Relaxed structures from a DFT study of the aqueous cleavage of the Si-N bond of Si(NHSiH3)(OH)2-NHSiH3 (a cluster model of silicon nitride) by water (helped by H3PO4); 3 further explicit waters

They can include metastable forms and fragments. Learned potentials proposed many of the starting structures.

The reactants' complex (21 H, 2 N, 10 O, 1 P and 3 Si atoms, singlet), relaxed in B3LYP-D4 in a continuum of water:
37
pbc="F F F"
O 0.404 1.446 2.216
Si 0.611 1.68 0.634
O 1.911 1.027 -0.066
N 0.567 3.344 0.312
Si 1.105 4.196 -1.107
N -0.834 0.899 -0.188
Si -2.36 1.881 -0.33
O 1.988 -1.366 -1.196
O -1.531 -2.559 -1.491
P -1.07 -2.752 0.023
O -1.869 -4.073 0.446
O -1.527 -1.574 0.85
O 0.393 -3.103 0.093
O 1.914 -2.623 2.308
O -0.133 -0.944 3.101
O -0.186 -0.514 -2.573
H 0.228 0.523 2.592
H 1.95 0.102 -0.44
H 0.212 3.93 1.07
H 2.51 4.668 -0.995
H 0.231 5.375 -1.318
H 1.008 3.273 -2.262
H -1.075 -0.016 0.288
H -2.138 2.871 -1.4
H -3.429 0.925 -0.679
H -2.591 2.512 0.982
H 2.849 -1.749 -1.421
H 1.475 -2.067 -0.71
H -1.089 -1.793 -1.96
H -2.827 -3.943 0.556
H -0.565 0.581 -1.147
H 2.008 -3.443 2.814
H 1.373 -2.869 1.515
H -0.724 -1.225 2.359
H 0.661 -1.516 2.973
H 0.729 -0.794 -2.328
H -0.177 -0.307 -3.52

The products' complex (21 H, 2 N, 10 O, 1 P and 3 Si atoms, singlet), relaxed in B3LYP-D4 in a continuum of water:
37
pbc="F F F"
O -1.256 1.393 -1.109
Si -1.029 1.545 0.506
O -1.858 0.253 1.141
N -1.598 3.033 1.106
Si -0.703 4.334 1.829
N -0.489 -2.271 0.898
Si -1.404 -3.819 1.115
O 0.551 1.523 0.902
O 2.2 -0.119 -2.682
P 2.049 -1.057 -1.415
O 3.277 -2.074 -1.595
O 0.814 -1.917 -1.511
O 2.214 -0.259 -0.144
O -1.611 -0.98 -2.199
O 1.915 -1.587 2.237
O 0.881 2.129 -2.639
H -1.445 0.494 -1.515
H -2.039 0.27 2.094
H -2.6 3.204 1.009
H -0.039 3.919 3.092
H -1.668 5.42 2.127
H 0.352 4.855 0.923
H -1.089 -1.423 0.984
H -0.421 -4.907 0.948
H -2.443 -3.835 0.069
H -1.977 -3.786 2.474
H 1.158 0.856 0.478
H 0.296 -2.134 1.577
H 1.68 0.752 -2.659
H 4.153 -1.667 -1.481
H -0.027 -2.197 -0.048
H -0.704 -1.351 -2.048
H -1.711 -0.919 -3.161
H 2.112 -1.074 1.414
H 1.823 -0.92 2.933
H 0.058 1.937 -2.124
H 0.579 2.38 -3.525

An intermediate (21 H, 2 N, 10 O, 1 P and 3 Si atoms, singlet), relaxed in B3LYP-D4 in a continuum of water:
37
pbc="F F F"
O -1.086 0.323 2.308
Si -0.76 0.556 0.71
O -1.752 1.373 -0.305
N -1.758 -1.066 0.273
Si -2.288 -1.274 -1.439
N 0.319 2.198 1.082
Si 1.537 2.661 -0.169
O 1.343 0.805 3.475
O 2.538 -1.535 -0.679
P 1.567 -1.36 0.563
O 0.667 -2.559 0.74
O 2.403 -0.952 1.739
O 0.643 -0.128 0.108
O -1.34 4.004 -0.758
O 1.399 -2.499 -2.845
O 0.167 -4.306 -1.243
H -0.356 0.548 2.932
H -1.636 2.341 -0.474
H -1.132 -1.845 0.55
H -3.537 -0.517 -1.632
H -2.529 -2.72 -1.646
H -1.199 -0.81 -2.317
H -0.312 2.985 1.277
H 2.765 1.9 0.126
H 1.002 2.343 -1.504
H 1.792 4.111 -0.037
H 1.818 0.114 2.94
H 1.581 0.653 4.401
H -2.57 -1.127 0.9
H 0.303 -3.69 -0.474
H -2.051 4.574 -0.425
H 0.815 2.032 1.972
H -1.27 4.218 -1.702
H 2.098 -1.87 -1.524
H 0.757 -1.869 -3.208
H 0.855 -3.198 -2.398
H -0.793 -4.416 -1.318

An intermediate (21 H, 2 N, 10 O, 1 P and 3 Si atoms, singlet), relaxed in B3LYP-D4 in a continuum of water:
37
pbc="F F F"
O 0.096 1.39 0.097
Si 0.972 0.12 -0.545
O 1.437 -1.069 0.498
N 1.448 0.101 -2.199
Si 0.463 -0.116 -3.609
N 2.593 1.14 -0.029
Si 2.591 2.917 -0.378
O -0.632 -0.728 -1.041
O -2.446 0.4 0.351
P -2.912 -0.06 1.72
O -2.498 -1.433 2.152
O -4.515 -0.038 1.78
O -2.535 1.042 2.805
O -0.389 -2.875 1.439
O 0.019 1.723 2.835
O -0.774 -3.312 -1.191
H -0.878 1.262 0.162
H 0.777 -1.739 0.801
H 2.41 0.355 -2.419
H -0.721 0.779 -3.622
H -0.018 -1.509 -3.791
H 1.321 0.226 -4.773
H 3.421 0.689 -0.437
H 4.006 3.333 -0.497
H 1.881 3.143 -1.649
H 1.946 3.592 0.762
H -0.664 -1.735 -1.165
H -1.454 -0.429 -0.526
H -0.142 -3.442 2.184
H 2.708 0.997 0.983
H -4.916 0.782 1.445
H 0.558 1.035 3.255
H -1.179 -2.341 1.735
H 0.211 1.645 1.871
H -1.557 1.284 2.843
H -0.615 -3.408 -0.22
H -0.011 -3.724 -1.624

An intermediate (21 H, 2 N, 10 O, 1 P and 3 Si atoms, singlet), relaxed in B3LYP-D4 in a continuum of water:
37
pbc="F F F"
O -0.141 1.66 -0.057
Si 0.454 0.246 -0.767
O 0.832 -0.992 0.3
N 0.986 0.187 -2.408
Si -0.015 0.026 -3.811
N 2.266 1.041 -0.241
Si 2.489 2.798 -0.571
O -1.167 -0.308 -1.158
O -2.835 -0.253 0.711
P -2.421 -1.223 1.863
O -1.417 -2.24 1.433
O -3.731 -1.974 2.344
O -2.006 -0.356 3.093
O 1.803 -0.602 2.85
O -0.136 1.327 2.74
O -1.565 -3.03 -1.243
H -1.079 1.836 -0.223
H 0.068 -1.534 0.597
H 1.969 0.34 -2.623
H -1.068 1.071 -3.896
H -0.686 -1.295 -3.913
H 0.88 0.175 -4.989
H 3.016 0.481 -0.662
H 3.943 3.034 -0.741
H 1.78 3.153 -1.814
H 1.99 3.546 0.597
H -1.24 -1.263 -1.392
H -2.169 -0.24 -0.103
H 1.577 -0.831 1.918
H 2.373 0.887 0.768
H -4.437 -1.407 2.702
H -0.126 1.547 1.78
H 2.75 -0.395 2.842
H 0.656 0.748 2.866
H -1.257 0.349 2.934
H -0.797 -3.577 -1.464
H -1.537 -2.933 -0.265

An intermediate (21 H, 2 N, 10 O, 1 P and 3 Si atoms, singlet), relaxed in B3LYP-D4 in a continuum of water:
37
pbc="F F F"
O 0.465 0.529 -2.895
Si 0.532 0.028 -1.312
O -0.566 -1.057 -0.728
N -0.604 1.582 -0.918
Si -2.089 1.797 -1.925
N 1.715 -1.511 -1.79
Si 3.479 -1.157 -1.979
O 1.752 0.553 -0.338
O -1.527 1.675 1.806
P -2.459 0.49 1.916
O -3.891 0.946 2.492
O -2.039 -0.459 3.11
O -2.651 -0.262 0.622
O 0.488 -1.062 3.132
O 0.722 -2.757 0.963
O 1.111 1.462 2.119
H 0.827 -0.016 -3.606
H -1.379 -0.739 -0.231
H -0.871 1.613 0.088
H -3.108 2.463 -1.085
H -1.722 2.664 -3.062
H -2.563 0.481 -2.386
H 1.347 -2.004 -2.613
H 3.621 0.151 -2.645
H 4.095 -1.187 -0.641
H 4.045 -2.227 -2.832
H 0.886 -0.215 2.831
H 1.548 1 0.521
H -0.005 2.407 -1.047
H -4.423 1.442 1.848
H 0.632 -1.7 2.392
H 1.608 -2.189 -1.022
H -1.051 -0.712 3.124
H 0.323 -3.634 1.066
H 0.106 -2.252 0.38
H 1.513 2.224 2.562
H 0.132 1.636 2.081
